Relaxed crystal structures

LiBeAs (F-43m), relaxed in r2SCAN+rVV10:
{"group": "F-43m", "cell": {"a": 5.547}, "sites": [["Li", "4a", 0, 0, 0], ["Be", "4b", 0.5, 0.5, 0.5], ["As", "4c", 0.25, 0.25, 0.25]]}
